Relaxed surfaces of NiIrO4 (Cmmm)

Miller indices refer to the conventional cell with roughly a = 6.4 Å, b = 6.5 Å, c = 3.1 Å. A slab's termination, or an adsorbate's site, needn't be the most stable one. Unless it was free, the lattice is the bulk crystal's, which may come from another functional.

A (010) slab with H added as an adsorbate (1 H, 8 Ir, 8 Ni and 32 O atoms, net moment 0.9 μB), relaxed in r2SCAN with the first 24 atoms held:
49
Lattice="6.1349 0 0 0 6.1861 0 0 0 26.4218" pbc="T T F"
O 0 0 5.891
O 3.067 0 5.891
Ir 1.534 0 7.085
Ir 4.601 0 7.085
O 1.534 1.893 7.082
O 4.601 1.893 7.082
O 1.534 4.293 7.082
O 4.601 4.293 7.082
Ni 0 3.093 7.254
Ni 3.067 3.093 7.254
O 0 0 8.321
O 3.067 0 8.321
O 0 3.093 9.17
O 3.067 3.093 9.17
Ni 0 0 10.303
Ni 3.067 0 10.303
O 1.534 1.238 10.338
O 4.601 1.238 10.338
O 1.534 4.948 10.338
O 4.601 4.948 10.338
Ir 1.534 3.093 10.403
Ir 4.601 3.093 10.403
O 0 3.093 11.635
O 3.067 3.093 11.635
O 0 6.181 12.296
O 3.067 6.181 12.297
Ir 1.534 6.182 13.534
Ir 4.601 6.182 13.534
O 1.533 1.851 13.582
O 4.602 1.851 13.582
Ni 0 3.088 13.622
Ni 3.067 3.088 13.594
O 1.533 4.327 13.589
O 4.602 4.327 13.589
O 3.067 0.001 14.779
O 0 6.184 14.772
O 0 3.074 15.608
O 3.067 3.071 15.567
Ni 0 6.165 16.68
Ni 3.067 6.173 16.699
Ir 1.568 3.081 16.809
Ir 4.567 3.081 16.809
O 1.527 1.185 16.928
O 4.608 1.185 16.928
O 1.538 4.972 16.887
O 4.597 4.972 16.887
O 3.067 3.083 18.02
O 0 3.142 18.148
H 0 2.372 18.731

A (010) slab with H added as an adsorbate (1 H, 8 Ir, 8 Ni and 32 O atoms, net moment 0.9 μB), relaxed in r2SCAN with the first 24 atoms held:
49
Lattice="6.1349 0 0 0 6.1861 0 0 0 26.4218" pbc="T T F"
O 0 0 5.891
O 3.067 0 5.891
Ir 1.534 0 7.085
Ir 4.601 0 7.085
O 1.534 1.893 7.082
O 4.601 1.893 7.082
O 1.534 4.293 7.082
O 4.601 4.293 7.082
Ni 0 3.093 7.254
Ni 3.067 3.093 7.254
O 0 0 8.321
O 3.067 0 8.321
O 0 3.093 9.17
O 3.067 3.093 9.17
Ni 0 0 10.303
Ni 3.067 0 10.303
O 1.534 1.238 10.338
O 4.601 1.238 10.338
O 1.534 4.948 10.338
O 4.601 4.948 10.338
Ir 1.534 3.093 10.403
Ir 4.601 3.093 10.403
O 0 3.093 11.635
O 3.067 3.093 11.635
O 3.067 0 12.296
O 6.134 0 12.296
Ir 1.532 0 13.533
Ir 4.601 0 13.533
O 1.532 1.855 13.589
O 4.601 1.855 13.59
Ni 3.067 3.093 13.598
Ni 6.134 3.093 13.628
O 1.532 4.331 13.589
O 4.601 4.331 13.59
O 3.066 0 14.773
O 6.134 0 14.771
O 3.066 3.093 15.582
O 6.134 3.093 15.617
Ni 3.066 0 16.693
Ni 6.134 0 16.681
Ir 1.573 3.093 16.822
Ir 4.559 3.093 16.822
O 1.541 1.198 16.902
O 4.59 1.198 16.9
O 1.541 4.988 16.902
O 4.59 4.988 16.9
O 3.066 3.093 18.045
O 6.133 3.093 18.092
H 6.13 3.093 19.051

A (010) slab with S added as an adsorbate (8 Ir, 8 Ni, 32 O and 1 S atoms, net moment 0.2 μB), relaxed in r2SCAN with the first 24 atoms held:
49
Lattice="6.1349 0 0 0 6.1861 0 0 0 26.4218" pbc="T T F"
O 0 0 5.891
O 3.067 0 5.891
Ir 1.534 0 7.085
Ir 4.601 0 7.085
O 1.534 1.893 7.082
O 4.601 1.893 7.082
O 1.534 4.293 7.082
O 4.601 4.293 7.082
Ni 0 3.093 7.254
Ni 3.067 3.093 7.254
O 0 0 8.321
O 3.067 0 8.321
O 0 3.093 9.17
O 3.067 3.093 9.17
Ni 0 0 10.303
Ni 3.067 0 10.303
O 1.534 1.238 10.338
O 4.601 1.238 10.338
O 1.534 4.948 10.338
O 4.601 4.948 10.338
Ir 1.534 3.093 10.403
Ir 4.601 3.093 10.403
O 0 3.093 11.635
O 3.067 3.093 11.635
O 0.009 0 12.276
O 3.06 0 12.276
Ir 1.536 0 13.506
Ir 4.605 0 13.503
O 4.595 1.862 13.542
O 4.595 4.325 13.542
O 1.534 1.862 13.607
Ni 3.07 3.093 13.65
Ni 6.115 3.093 13.586
O 1.534 4.324 13.607
O 3.088 0 14.729
O 6.125 0 14.733
O 6.102 3.093 15.488
O 3.165 3.093 15.694
Ni 0.014 0 16.639
Ni 3.108 0 16.621
O 1.562 1.192 16.753
O 1.562 4.994 16.753
O 4.654 1.188 16.914
Ir 1.597 3.093 16.933
Ir 4.752 3.093 16.865
O 4.654 4.998 16.914
O 0.078 3.093 18.052
O 3.984 3.093 18.779
S 2.46 3.093 18.897

A (010) slab with S added as an adsorbate (8 Ir, 8 Ni, 32 O and 1 S atoms, net moment 1.4 μB), relaxed in r2SCAN with the first 24 atoms held:
49
Lattice="6.1349 0 0 0 6.1861 0 0 0 26.4218" pbc="T T F"
O 0 0 5.891
O 3.067 0 5.891
Ir 1.534 0 7.085
Ir 4.601 0 7.085
O 1.534 1.893 7.082
O 4.601 1.893 7.082
O 1.534 4.293 7.082
O 4.601 4.293 7.082
Ni 0 3.093 7.254
Ni 3.067 3.093 7.254
O 0 0 8.321
O 3.067 0 8.321
O 0 3.093 9.17
O 3.067 3.093 9.17
Ni 0 0 10.303
Ni 3.067 0 10.303
O 1.534 1.238 10.338
O 4.601 1.238 10.338
O 1.534 4.948 10.338
O 4.601 4.948 10.338
Ir 1.534 3.093 10.403
Ir 4.601 3.093 10.403
O 0 3.093 11.635
O 3.067 3.093 11.635
O 3.067 0.019 12.298
O 6.134 0.023 12.296
Ir 1.53 0.009 13.532
Ir 4.602 0.013 13.533
O 1.537 1.869 13.614
O 4.604 1.872 13.616
Ni 0.006 3.107 13.621
Ni 3.072 3.108 13.59
O 1.536 4.338 13.574
O 4.606 4.342 13.576
O 3.06 0.006 14.784
O 6.134 6.167 14.776
O 0.041 3.145 15.613
O 3.096 3.222 15.58
Ni 3.135 6.16 16.687
Ni 6.087 6.178 16.688
O 4.571 1.2 16.81
Ir 4.6 3.078 16.824
Ir 1.612 3.267 16.812
O 4.638 4.962 17.014
O 1.564 5.096 16.952
O 1.525 1.256 17.079
O 3.089 3.108 18.048
O 0.069 2.794 18.254
S 0.697 1.332 18.555

A (010) slab (8 Ir, 8 Ni and 32 O atoms), relaxed in r2SCAN with the first 24 atoms held:
48
Lattice="6.1349 0 0 0 6.1861 0 0 0 26.4218" pbc="T T F"
O 0 0 5.891
O 3.067 0 5.891
Ir 1.534 0 7.085
Ir 4.601 0 7.085
O 1.534 1.893 7.082
O 4.601 1.893 7.082
O 1.534 4.293 7.082
O 4.601 4.293 7.082
Ni 0 3.093 7.254
Ni 3.067 3.093 7.254
O 0 0 8.321
O 3.067 0 8.321
O 0 3.093 9.17
O 3.067 3.093 9.17
Ni 0 0 10.303
Ni 3.067 0 10.303
O 1.534 1.238 10.338
O 4.601 1.238 10.338
O 1.534 4.948 10.338
O 4.601 4.948 10.338
Ir 1.534 3.093 10.403
Ir 4.601 3.093 10.403
O 0 3.093 11.635
O 3.067 3.093 11.635
O 0 0 12.287
O 3.067 0 12.287
Ir 1.534 0 13.521
Ir 4.601 0 13.52
O 1.534 1.856 13.583
O 4.601 1.856 13.584
Ni 0 3.093 13.62
Ni 3.067 3.093 13.619
O 1.534 4.33 13.583
O 4.601 4.33 13.584
O 0 0 14.754
O 3.067 0 14.754
O 3.065 3.093 15.602
O 6.133 3.093 15.602
Ni 0.001 0 16.67
Ni 3.068 0 16.67
O 1.533 1.201 16.842
O 4.601 1.201 16.84
Ir 1.532 3.093 16.84
Ir 4.6 3.093 16.84
O 1.533 4.985 16.842
O 4.601 4.985 16.84
O 0 3.093 18.034
O 3.067 3.093 18.034

A (010) slab (4 Ir, 4 Ni and 16 O atoms), relaxed in RPBE:
24
Lattice="3.0994 0 0 0 6.2906 0 0 0 26.7275" pbc="T T F"
O 0 0 7.143
O 1.55 1.93 8.323
O 1.55 4.36 8.323
Ir 1.55 0 8.36
Ni 0 3.145 8.53
O 0 0 9.611
O 0 3.145 10.499
Ni 0 0 11.67
O 1.55 1.249 11.697
Ir 1.55 3.145 11.749
O 1.55 5.041 11.697
O 0 3.145 12.997
O 0 0 13.73
Ir 1.55 0 14.979
O 1.55 1.896 15.03
O 1.55 4.395 15.03
Ni 0 3.145 15.058
O 0 0 16.229
O 0 3.145 17.116
Ni 0 0 18.198
O 1.55 1.215 18.405
Ir 1.55 3.145 18.368
O 1.55 5.076 18.405
O 0 3.145 19.585

A (010) slab with H added as an adsorbate (1 H, 8 Ir, 8 Ni and 32 O atoms, net moment 1 μB), relaxed in RPBE with the first 34 atoms held:
49
Lattice="6.1987 0 0 0 6.2906 0 0 0 26.7275" pbc="T T F"
O 0 0 5.893
O 3.099 0 5.893
Ir 1.55 0 7.11
Ir 4.649 0 7.11
O 1.55 1.93 7.073
O 4.649 1.93 7.073
O 1.55 4.36 7.073
O 4.649 4.36 7.073
Ni 0 3.145 7.28
Ni 3.099 3.145 7.28
O 0 0 8.361
O 3.099 0 8.361
O 0 3.145 9.249
O 3.099 3.145 9.249
Ni 0 0 10.42
Ni 3.099 0 10.42
O 1.55 1.249 10.447
O 4.649 1.249 10.447
O 1.55 5.041 10.447
O 4.649 5.041 10.447
Ir 1.55 3.145 10.499
Ir 4.649 3.145 10.499
O 0 3.145 11.747
O 3.099 3.145 11.747
O 0 0 12.48
O 3.099 0 12.48
Ir 1.55 0 13.729
Ir 4.649 0 13.729
O 1.55 1.896 13.78
O 4.649 1.896 13.78
Ni 0 3.145 13.808
Ni 3.099 3.145 13.808
O 1.55 4.395 13.78
O 4.649 4.395 13.78
O 0 0 14.984
O 3.099 0.003 14.992
O 3.099 3.137 15.836
O 0 3.137 15.875
Ni 0 6.278 16.939
Ni 3.099 6.283 16.964
Ir 1.585 3.142 17.089
Ir 4.614 3.142 17.089
O 1.543 1.211 17.223
O 4.656 1.211 17.223
O 1.553 5.068 17.194
O 4.646 5.068 17.194
O 3.099 3.141 18.323
O 0 3.204 18.465
H 0 2.396 19.012

A (010) slab with H added as an adsorbate (1 H, 8 Ir, 8 Ni and 32 O atoms, net moment 1 μB), relaxed in RPBE with the first 34 atoms held:
49
Lattice="6.1987 0 0 0 6.2906 0 0 0 26.7275" pbc="T T F"
O 0 0 5.893
O 3.099 0 5.893
Ir 1.55 0 7.11
Ir 4.649 0 7.11
O 1.55 1.93 7.073
O 4.649 1.93 7.073
O 1.55 4.36 7.073
O 4.649 4.36 7.073
Ni 0 3.145 7.28
Ni 3.099 3.145 7.28
O 0 0 8.361
O 3.099 0 8.361
O 0 3.145 9.249
O 3.099 3.145 9.249
Ni 0 0 10.42
Ni 3.099 0 10.42
O 1.55 1.249 10.447
O 4.649 1.249 10.447
O 1.55 5.041 10.447
O 4.649 5.041 10.447
Ir 1.55 3.145 10.499
Ir 4.649 3.145 10.499
O 0 3.145 11.747
O 3.099 3.145 11.747
O 0 0 12.48
O 3.099 0 12.48
Ir 1.55 0 13.729
Ir 4.649 0 13.729
O 1.55 1.896 13.78
O 4.649 1.896 13.78
Ni 0 3.145 13.808
Ni 3.099 3.145 13.808
O 1.55 4.395 13.78
O 4.649 4.395 13.78
O 0 0 14.984
O 3.099 0 14.987
O 0 3.145 15.882
O 3.099 3.145 15.853
Ni 0.001 0 16.942
Ni 3.1 0 16.963
Ir 1.592 3.145 17.101
Ir 4.607 3.145 17.101
O 1.56 1.214 17.202
O 4.639 1.214 17.203
O 1.56 5.076 17.202
O 4.639 5.076 17.203
O 3.1 3.145 18.348
O 0 3.145 18.39
H 6.197 3.145 19.357

A (010) slab with CO added as an adsorbate (1 C, 8 Ir, 8 Ni and 33 O atoms, net moment 1.1 μB), relaxed in r2SCAN with the first 24 atoms held:
50
Lattice="6.1349 0 0 0 6.1861 0 0 0 26.4218" pbc="T T F"
O 0 0 5.891
O 3.067 0 5.891
Ir 1.534 0 7.085
Ir 4.601 0 7.085
O 1.534 1.893 7.082
O 4.601 1.893 7.082
O 1.534 4.293 7.082
O 4.601 4.293 7.082
Ni 0 3.093 7.254
Ni 3.067 3.093 7.254
O 0 0 8.321
O 3.067 0 8.321
O 0 3.093 9.17
O 3.067 3.093 9.17
Ni 0 0 10.303
Ni 3.067 0 10.303
O 1.534 1.238 10.338
O 4.601 1.238 10.338
O 1.534 4.948 10.338
O 4.601 4.948 10.338
Ir 1.534 3.093 10.403
Ir 4.601 3.093 10.403
O 0 3.093 11.635
O 3.067 3.093 11.635
O 0 0 12.293
O 3.067 0 12.289
Ir 1.528 0 13.526
Ir 4.606 0 13.526
O 1.53 1.855 13.577
O 4.603 1.855 13.577
Ni 3.067 3.093 13.606
Ni 6.134 3.093 13.613
O 1.53 4.331 13.577
O 4.603 4.331 13.577
O 3.067 0 14.74
O 6.134 0 14.78
O 3.067 3.093 15.572
O 6.134 3.093 15.585
Ni 3.067 0 16.632
Ni 6.134 0 16.787
O 1.562 1.215 16.783
O 4.571 1.215 16.785
Ir 1.539 3.093 16.813
Ir 4.594 3.093 16.814
O 1.562 4.971 16.783
O 4.571 4.971 16.785
O -0.001 3.093 18.021
O 3.066 3.093 18.019
C 6.131 0 18.77
O 6.128 0 19.893

A (010) slab with CO added as an adsorbate (1 C, 8 Ir, 8 Ni and 33 O atoms, net moment 1.3 μB), relaxed in r2SCAN with the first 24 atoms held:
50
Lattice="6.1349 0 0 0 6.1861 0 0 0 26.4218" pbc="T T F"
O 0 0 5.891
O 3.067 0 5.891
Ir 1.534 0 7.085
Ir 4.601 0 7.085
O 1.534 1.893 7.082
O 4.601 1.893 7.082
O 1.534 4.293 7.082
O 4.601 4.293 7.082
Ni 0 3.093 7.254
Ni 3.067 3.093 7.254
O 0 0 8.321
O 3.067 0 8.321
O 0 3.093 9.17
O 3.067 3.093 9.17
Ni 0 0 10.303
Ni 3.067 0 10.303
O 1.534 1.238 10.338
O 4.601 1.238 10.338
O 1.534 4.948 10.338
O 4.601 4.948 10.338
Ir 1.534 3.093 10.403
Ir 4.601 3.093 10.403
O 0 3.093 11.635
O 3.067 3.093 11.635
O 3.067 0.022 12.3
O 6.134 0.017 12.296
Ir 1.531 0.013 13.532
Ir 4.602 0.01 13.534
O 1.533 1.872 13.613
O 4.605 1.867 13.611
Ni 0.002 3.11 13.618
Ni 3.07 3.109 13.59
O 1.535 4.34 13.578
O 4.602 4.338 13.578
O 0.002 6.179 14.776
O 3.062 6.174 14.79
O 3.068 3.135 15.575
O 0.006 3.177 15.615
Ni 3.125 0.108 16.685
Ni 6.061 0.129 16.667
O 1.558 1.158 16.816
Ir 1.562 2.997 16.804
Ir 4.559 3.214 16.816
O 4.612 1.329 16.936
O 4.568 5.099 16.922
O 1.287 4.945 17.371
O 3.042 3.148 18.016
O 0.084 3.313 18.241
C 0.49 4.594 18.459
O 0.203 5.313 19.353

A (010) slab with O2H added as an adsorbate (1 H, 8 Ir, 8 Ni and 34 O atoms, net moment 0.7 μB), relaxed in r2SCAN with the first 24 atoms held:
51
Lattice="6.1349 0 0 0 6.1861 0 0 0 26.4218" pbc="T T F"
O 0 0 5.891
O 3.067 0 5.891
Ir 1.534 0 7.085
Ir 4.601 0 7.085
O 1.534 1.893 7.082
O 4.601 1.893 7.082
O 1.534 4.293 7.082
O 4.601 4.293 7.082
Ni 0 3.093 7.254
Ni 3.067 3.093 7.254
O 0 0 8.321
O 3.067 0 8.321
O 0 3.093 9.17
O 3.067 3.093 9.17
Ni 0 0 10.303
Ni 3.067 0 10.303
O 1.534 1.238 10.338
O 4.601 1.238 10.338
O 1.534 4.948 10.338
O 4.601 4.948 10.338
Ir 1.534 3.093 10.403
Ir 4.601 3.093 10.403
O 0 3.093 11.635
O 3.067 3.093 11.635
O 0.001 6.175 12.308
O 3.068 6.176 12.301
Ir 1.532 6.182 13.546
Ir 4.604 6.182 13.546
O 1.531 1.849 13.573
O 4.605 1.849 13.573
Ni 0.001 3.086 13.612
Ni 3.068 3.086 13.583
O 1.532 4.328 13.593
O 4.604 4.328 13.593
O 0.001 0.005 14.813
O 3.068 0.008 14.77
O 3.069 3.046 15.537
O 0.001 3.056 15.579
Ni 3.069 6.167 16.669
Ir 1.569 3.072 16.778
Ir 4.569 3.072 16.778
O 1.561 4.955 16.803
O 4.577 4.955 16.803
Ni 0.002 6.158 16.77
O 1.548 1.183 16.884
O 4.59 1.183 16.885
O 3.069 3.089 17.99
O 0.002 3.153 18.095
H 0.007 2.399 18.711
O 6.129 5.942 18.698
O 0.055 0.744 19.446

A (111) slab (10 Ir, 10 Ni and 40 O atoms), relaxed in r2SCAN:
60
Lattice="6.9048 0 0 1.3627 6.9827 0 0 0 25.9786" pbc="T T F"
O 2.701 0.698 7.233
O 4.529 2.679 7.202
O 6.835 4.189 7.234
O 1.758 6.171 7.202
Ni 2.82 2.426 8.032
Ir 6.172 2.665 7.956
Ni 6.954 5.917 8.032
Ir 3.401 6.156 7.956
O 0.931 2.127 8.632
O 5.065 5.618 8.632
O 5.535 0.767 8.686
O 2.764 4.258 8.686
O 5.528 3.023 9.728
O 2.757 6.514 9.728
O 3.185 1.688 9.756
O 7.319 5.179 9.756
Ir 4.87 1.315 10.454
Ni 1.387 1.375 10.467
Ir 2.099 4.806 10.454
Ni 5.521 4.866 10.467
O 6.526 1.011 11.217
O 1.398 3.155 11.232
O 3.755 4.502 11.217
O 5.532 6.646 11.232
O 1.834 0.586 12.236
O 4.197 1.918 12.218
O 5.967 4.077 12.236
O 1.426 5.409 12.218
Ir 3.498 0.247 12.989
Ni 6.95 0.247 12.989
Ni 4.179 3.738 12.989
Ir 7.632 3.738 12.989
O 2.392 3.399 13.742
O 6.525 6.89 13.742
O 6.932 2.067 13.76
O 4.161 5.558 13.76
O 2.827 0.83 14.746
O 6.961 4.321 14.746
O 4.604 2.974 14.762
O 1.833 6.465 14.762
Ni 2.838 2.61 15.512
Ir 6.26 2.67 15.525
Ni 6.972 6.101 15.512
Ir 3.489 6.161 15.525
O 1.04 2.297 16.222
O 5.174 5.788 16.222
O 5.601 0.962 16.251
O 2.83 4.453 16.251
O 3.294 1.858 17.347
O 5.594 3.218 17.292
O 7.428 5.349 17.347
O 2.823 6.709 17.292
Ni 1.405 1.559 17.947
Ni 5.539 5.05 17.947
Ir 4.958 1.32 18.023
Ir 2.187 4.811 18.023
O 1.524 3.287 18.745
O 5.658 6.779 18.745
O 6.601 1.305 18.777
O 3.83 4.797 18.777

A (100) slab (4 Ir, 4 Ni and 16 O atoms), relaxed in r2SCAN:
24
Lattice="3.0675 0 0 0 6.4192 0 0 0 27.3052" pbc="T T F"
O 1.534 3.21 7.117
O 0 1.917 8.899
Ir 1.534 3.21 8.862
O 0 4.502 8.899
Ni 0 0 9.226
O 1.534 0 10.307
O 1.534 3.21 10.747
Ni 0 3.21 12.008
Ir 1.534 0 12.204
O 0 1.235 12.151
O 0 5.184 12.151
O 1.534 3.21 13.26
O 1.534 0 14.045
Ir 1.534 3.21 15.102
O 0 1.975 15.155
O 0 4.445 15.155
Ni 0 0 15.298
O 1.534 0 16.559
O 1.534 3.21 16.999
Ni 0 3.21 18.079
Ir 1.534 0 18.444
O 0 1.292 18.407
O 0 5.127 18.407
O 1.534 0 20.189

A (221) slab (12 Ir, 12 Ni and 48 O atoms), relaxed in r2SCAN:
72
Lattice="8.7123 0 0 4.32 7.7576 0 0 0 25.1334" pbc="T T F"
O 0.728 1.124 7.13
O 8.214 3.694 7.173
O 3.931 3.728 7.448
O 6.79 0.44 7.545
Ir 7.909 1.951 7.492
O 4.105 1.246 7.837
O 10.579 5.284 7.857
Ni 2.308 1.273 8.136
Ni 8.847 5.084 8.265
O 6.422 2.415 8.726
Ir 3.3 4.577 8.822
Ir 5.444 0.719 8.944
O 4.157 6.156 8.883
O 2.105 2.909 9.126
O 8.684 6.775 9.122
O 1.883 0.106 9.593
O 8.392 4.07 9.768
Ni 12.974 7.735 9.948
O 4.551 3.8 10.034
Ni 6.465 3.873 9.994
O 11.024 7.747 10.112
O 4.288 1.052 10.522
O 10.865 4.913 10.498
Ir 7.571 7.166 10.727
Ir 9.804 3.289 10.76
O 8.7 1.652 10.927
O 6.45 5.536 10.933
O 6.275 2.753 11.536
O 4.057 6.677 11.544
Ni 4.33 2.663 11.674
Ni 10.827 6.549 11.672
O 2.403 2.556 11.848
O 8.885 6.42 11.815
O 6.489 7.577 12.306
O 8.714 3.668 12.359
Ir 7.642 2.032 12.569
Ir 5.41 5.932 12.563
O 6.563 0.387 12.826
O 4.338 4.296 12.773
O 4.167 1.544 13.317
O 10.649 5.408 13.284
Ni 2.225 1.415 13.46
Ni 8.722 5.301 13.458
O 8.995 1.287 13.588
O 6.777 5.211 13.596
O 6.603 2.428 14.199
O 4.352 6.312 14.204
Ir 5.481 0.797 14.405
Ir 3.248 4.675 14.371
O 2.186 3.051 14.634
O 8.764 6.912 14.61
O 2.028 0.217 15.02
Ni 6.587 4.091 15.138
O 8.501 4.164 15.099
Ni 8.79 0.229 15.184
O 4.66 3.892 15.363
O 6.849 0.1 15.539
O 4.369 1.188 16.01
O 10.947 5.054 16.007
O 8.894 1.809 16.248
Ir 7.608 7.244 16.188
Ir 9.752 3.387 16.31
O 6.628 5.549 16.406
Ni 4.206 2.879 16.866
Ni 10.744 6.691 16.996
O 2.473 2.678 17.273
O 8.946 6.716 17.295
Ir 5.14 6.017 17.639
O 6.262 7.524 17.587
O 9.122 4.235 17.685
O 4.831 4.274 17.955
O 12.322 6.846 18.005

A (130) slab (12 Ir, 12 Ni and 48 O atoms), relaxed in r2SCAN:
72
Lattice="3.0675 0 0 0 19.637 0 0 0 28.7902" pbc="T T F"
O 0 1.362 7.061
O 1.534 18.837 7.495
Ni 0 17.86 7.697
Ir 1.534 1.049 8.21
O 1.534 2.814 8.807
O 0 7.157 9.232
O 0 16.777 9.168
O 0 0.543 9.353
Ni 0 3.836 9.453
O 1.534 4.991 9.735
O 1.534 14.754 9.777
Ir 1.534 6.759 10.363
Ir 1.534 16.382 10.389
O 1.534 18.231 10.797
O 1.534 8.523 10.994
O 0 3.101 11.218
O 0 12.928 11.212
Ni 0 19.436 11.215
O 0 6.331 11.526
Ni 0 9.587 11.553
O 0 16.106 11.578
O 1.534 0.944 11.679
O 1.534 10.762 11.777
Ir 1.534 12.558 12.35
Ir 1.534 2.681 12.377
O 1.534 4.448 12.975
O 1.534 14.285 13.024
O 0 18.789 13.102
O 0 8.889 13.342
Ni 0 5.621 13.376
Ni 0 15.441 13.444
O 0 2.267 13.533
O 0 12.113 13.505
O 1.534 6.765 13.841
O 1.534 16.615 13.782
Ir 1.534 18.405 14.276
Ir 1.534 8.495 14.513
O 1.534 0.498 14.948
O 1.534 10.285 15.009
O 0 4.997 15.256
Ni 0 11.459 15.347
O 0 14.786 15.285
Ni 0 1.642 15.413
O 0 18.012 15.448
O 0 8.111 15.688
O 1.534 2.815 15.814
O 1.534 12.615 15.766
Ir 1.534 4.583 16.412
Ir 1.534 14.342 16.441
O 1.534 16.138 17.013
O 1.534 6.319 17.111
O 0 10.796 17.213
Ni 0 17.313 17.237
O 0 0.932 17.263
O 0 4.163 17.571
Ni 0 7.464 17.574
O 0 13.972 17.578
O 1.534 18.378 17.795
O 1.534 8.67 17.992
Ir 1.534 0.505 18.426
Ir 1.534 10.518 18.402
O 1.534 12.146 19.017
O 1.534 2.272 19.055
Ni 0 3.428 19.336
O 0 6.723 19.438
O 0 0.107 19.557
O 0 10.121 19.623
O 1.534 4.45 19.982
Ir 1.534 6.215 20.58
Ni 0 9.04 21.095
O 1.534 8.064 21.298
O 0 5.901 21.729

A (221) slab (12 Ir, 12 Ni and 48 O atoms), relaxed in r2SCAN:
72
Lattice="8.7123 0 0 4.32 7.7576 0 0 0 25.4906" pbc="T T F"
O 9.344 3.534 6.645
O 2.007 0.127 7.159
Ni 0.309 0.181 7.682
O 4.378 1.077 8.107
Ir 9.862 3.52 8.27
O 10.98 4.98 8.267
Ir 7.64 7.36 8.333
O 8.621 1.811 8.363
O 6.551 5.648 8.464
O 6.234 2.815 9.013
O 4.084 6.737 8.955
Ni 4.4 2.61 9.224
O 2.381 2.539 9.268
O 8.945 6.438 9.314
Ni 10.876 6.523 9.275
O 8.711 3.753 9.822
O 6.517 7.59 9.88
Ir 7.58 2.114 10.01
Ir 5.481 5.923 10.024
O 6.506 0.447 10.205
O 4.347 4.297 10.192
O 4.114 1.588 10.814
O 10.648 5.465 10.852
O 8.927 1.332 11.042
Ni 2.158 1.476 10.951
Ni 8.701 5.369 10.981
O 6.763 5.195 11.134
O 4.364 6.314 11.614
O 6.561 2.455 11.664
Ir 3.303 4.682 11.84
Ir 5.462 0.83 11.856
O 2.176 3.074 12.031
O 8.667 6.982 12.043
O 1.958 0.363 12.571
O 8.504 4.237 12.59
Ni 8.731 0.212 12.706
Ni 6.564 4.089 12.784
O 6.792 0.064 12.901
O 4.626 3.939 12.919
O 10.948 5.077 13.448
O 4.408 1.227 13.459
Ir 9.833 3.472 13.634
Ir 7.6 7.378 13.65
O 8.735 1.847 13.826
O 6.539 5.745 13.876
O 6.368 2.97 14.449
O 4.14 6.864 14.356
Ni 4.425 2.825 14.539
Ni 10.914 6.69 14.509
O 8.968 6.594 14.638
O 2.47 2.713 14.676
O 2.236 0.005 15.298
O 8.79 3.855 15.286
Ir 7.716 2.188 15.48
Ir 5.422 6.136 15.466
O 4.386 4.469 15.61
O 6.585 0.548 15.668
O 4.202 1.762 16.222
Ni 8.74 5.536 16.215
O 10.671 5.621 16.176
Ni 2.183 1.692 16.266
O 9.061 1.486 16.477
O 6.819 5.322 16.535
O 4.352 6.411 17.026
O 6.674 2.491 17.127
Ir 5.434 0.782 17.22
Ir 3.263 4.699 17.157
O 8.636 7.079 17.223
O 2.206 3.225 17.383
Ni 6.274 4.12 17.808
O 4.576 4.175 18.332
O 5.952 0.768 18.845

A (310) slab (12 Ir, 12 Ni and 48 O atoms), relaxed in r2SCAN with the first 38 atoms held:
72
Lattice="3.0675 0 0 0 20.2268 0 0 0 29.6279" pbc="T T F"
Ni 0 8.004 11.869
Ni 0 18.117 11.869
O 0 6.125 12.473
O 0 16.238 12.473
O 1.534 1.513 12.652
O 1.534 11.626 12.652
Ir 1.534 4.948 12.851
Ir 1.534 15.061 12.851
O 1.534 8.383 13.05
O 1.534 18.496 13.05
O 0 3.77 13.229
O 0 13.884 13.229
Ni 0 1.892 13.832
Ni 0 12.005 13.832
O 0 0.013 14.436
O 0 10.127 14.436
O 1.534 5.514 14.615
O 1.534 15.628 14.615
Ir 1.534 8.949 14.814
Ir 1.534 19.063 14.814
O 1.534 2.271 15.013
O 1.534 12.385 15.013
O 0 7.772 15.192
O 0 17.886 15.192
Ni 0 5.894 15.796
Ni 0 16.007 15.796
O 0 4.015 16.399
O 0 14.129 16.399
O 1.534 9.516 16.578
O 1.534 19.63 16.578
Ir 1.534 2.838 16.777
Ir 1.534 12.951 16.777
O 1.534 6.273 16.976
O 1.534 16.386 16.976
O 0 1.661 17.155
O 0 11.774 17.155
Ni 0 9.895 17.759
Ni 0 20.009 17.759
O 1.534 16.419 7.205
Ni 0 19.933 8.319
O 0 18.12 8.462
Ir 1.534 16.912 8.885
O 1.534 0.454 8.979
O 1.534 10.474 9.177
O 0 15.738 9.304
Ni 0 14.024 10.098
O 0 2.096 10.454
O 0 12.19 10.484
O 1.534 17.644 10.629
Ir 1.534 0.994 10.893
Ir 1.534 10.982 10.854
O 1.534 14.427 11.088
O 1.534 4.474 11.168
O 0 9.78 11.242
O 0 20.001 11.175
O 0 18.233 18.387
O 1.534 3.312 18.46
O 0 8.011 18.453
O 1.534 13.584 18.54
Ir 1.534 6.792 18.735
Ir 1.534 17.03 18.774
O 1.534 10.37 18.999
O 0 15.821 19.142
O 0 5.689 19.174
Ni 0 13.989 19.53
O 0 12.275 20.326
O 1.534 17.536 20.452
O 1.534 7.331 20.649
Ir 1.534 11.1 20.742
O 0 9.891 21.163
Ni 0 8.078 21.309
O 1.534 11.588 22.424
